Relaxed point defects in HfNb11N20 (Pm)

Each is one defect in a periodic cell, named by the atoms that it adds and removes. Nearby atoms may have rearranged, and its site needn't be the most stable one. Unless it was free, the lattice is the bulk crystal's, which may come from another functional.

One interstitial H atom (HHfN20Nb11), relaxed in r2SCAN with the lattice free:
33
Lattice="-1.9478 -0.0114 5.1712 9.7035 0.0026 -5.1886 9.6913 10.3954 -5.2162" pbc="T T T"
Nb 15.505 10.381 -8.31
N 15.489 8.547 -7.236
Nb 13.55 8.428 -6.575
N 13.536 6.556 -5.713
N 9.69 1.441 -4.715
N 9.664 8.989 -4.747
N 13.596 9.025 -4.731
Nb 9.658 7.193 -3.887
Nb 13.562 7.172 -3.868
Nb 9.658 3.236 -3.847
N 7.738 3.396 -3.177
N 7.734 7.013 -3.232
N 11.61 7.013 -3.249
N 5.794 5.211 -2.788
N 9.671 5.216 -2.706
N 7.687 0.017 -2.39
Nb 11.579 5.274 -2.161
N 5.806 1.877 -2.053
Nb 7.713 5.217 -2.112
N 9.677 8.542 -1.99
N 9.688 1.897 -1.945
Nb 3.823 1.89 -1.362
Nb 7.738 1.999 -1.377
Nb 7.739 8.42 -1.415
N 4.207 3.823 -0.498
N 7.608 3.873 -0.493
N 7.713 6.544 -0.527
H 5.213 4.025 -0.399
N 3.736 1.362 0.484
Nb 3.813 3.163 1.459
N 1.904 3.412 1.946
Hf -0.031 0 2.07
N 1.975 0.02 2.839
